Relaxed surfaces of CTi2Mg2 (P-3m1)

Miller indices refer to the conventional cell with roughly a = 3.1 Å, c = 9.8 Å. A slab's termination, or an adsorbate's site, needn't be the most stable one. Unless it was free, the lattice is the bulk crystal's, which may come from another functional.

A (0001) slab (1 C, 2 Mg and 2 Ti atoms), relaxed in RPBE:
5
Lattice="3.1432 0 0 -1.5716 2.7221 0 0 0 22.0865" pbc="T T F"
Mg 0 1.815 7.332
Ti 1.572 0.907 9.92
C 0 0 11.043
Ti 0 1.815 12.167
Mg 1.572 0.907 14.754

A (0001) slab with Cl added as an adsorbate (4 C, 1 Cl, 8 Mg and 8 Ti atoms), relaxed in RPBE with the first 12 atoms held:
21
Lattice="6.2864 0 0 -3.1432 5.4442 0 0 0 22.0865" pbc="T T F"
Mg 0 1.815 6.082
Mg 3.143 1.815 6.082
Mg -1.572 4.537 6.082
Mg 1.572 4.537 6.082
Ti 1.572 0.907 8.67
Ti 4.715 0.907 8.67
Ti 0 3.629 8.67
Ti 3.143 3.629 8.67
C 0 0 9.793
C 3.143 0 9.793
C -1.572 2.722 9.793
C 1.572 2.722 9.793
Ti -0.002 1.814 10.919
Ti 3.145 1.814 10.919
Ti -1.572 4.537 10.888
Ti 1.572 4.539 10.919
Mg 4.715 0.907 13.378
Mg 1.572 0.941 13.452
Mg 0.029 3.613 13.452
Mg 3.114 3.613 13.452
Cl -1.572 4.537 15.246

A (0001) slab with Cl added as an adsorbate (4 C, 1 Cl, 8 Mg and 8 Ti atoms), relaxed in RPBE with the first 12 atoms held:
21
Lattice="6.2864 0 0 -3.1432 5.4442 0 0 0 22.0865" pbc="T T F"
Mg 0 1.815 6.082
Mg 3.143 1.815 6.082
Mg -1.572 4.537 6.082
Mg 1.572 4.537 6.082
Ti 1.572 0.907 8.67
Ti 4.715 0.907 8.67
Ti 0 3.629 8.67
Ti 3.143 3.629 8.67
C 0 0 9.793
C 3.143 0 9.793
C -1.572 2.722 9.793
C 1.572 2.722 9.793
Ti 0 1.815 10.94
Ti 3.143 1.797 10.898
Ti -1.557 4.546 10.898
Ti 1.557 4.546 10.898
Mg 3.143 3.629 13.301
Mg 1.567 0.91 13.512
Mg 4.72 0.91 13.512
Mg 0 3.624 13.512
Cl 3.143 0 15.365

A (0001) slab with OH added as an adsorbate (4 C, 1 H, 8 Mg, 1 O and 8 Ti atoms), relaxed in RPBE with the first 12 atoms held:
22
Lattice="6.2864 0 0 -3.1432 5.4442 0 0 0 22.0865" pbc="T T F"
Mg 0 1.815 6.082
Mg 3.143 1.815 6.082
Mg -1.572 4.537 6.082
Mg 1.572 4.537 6.082
Ti 1.572 0.907 8.67
Ti 4.715 0.907 8.67
Ti 0 3.629 8.67
Ti 3.143 3.629 8.67
C 0 0 9.793
C 3.143 0 9.793
C -1.572 2.722 9.793
C 1.572 2.722 9.793
Ti 0 1.814 10.921
Ti 3.143 1.815 10.89
Ti -1.572 4.537 10.921
Ti 1.572 4.537 10.921
Mg -0.002 3.626 13.42
Mg 1.553 0.894 13.553
Mg 4.727 0.894 13.553
Mg 3.141 3.639 13.552
O 3.14 1.807 14.606
H 3.14 1.809 15.576

A (0001) slab with OH added as an adsorbate (4 C, 1 H, 8 Mg, 1 O and 8 Ti atoms), relaxed in RPBE with the first 12 atoms held:
22
Lattice="6.2864 0 0 -3.1432 5.4442 0 0 0 22.0865" pbc="T T F"
Mg 0 1.815 6.082
Mg 3.143 1.815 6.082
Mg -1.572 4.537 6.082
Mg 1.572 4.537 6.082
Ti 1.572 0.907 8.67
Ti 4.715 0.907 8.67
Ti 0 3.629 8.67
Ti 3.143 3.629 8.67
C 0 0 9.793
C 3.143 0 9.793
C -1.572 2.722 9.793
C 1.572 2.722 9.793
Ti 0 1.815 10.94
Ti 3.143 1.801 10.901
Ti -1.559 4.544 10.901
Ti 1.559 4.544 10.9
Mg 3.142 3.631 13.351
Mg 1.576 0.906 13.617
Mg 4.71 0.906 13.616
Mg 0 3.637 13.617
O 3.143 0.002 14.718
H 3.143 0.002 15.689
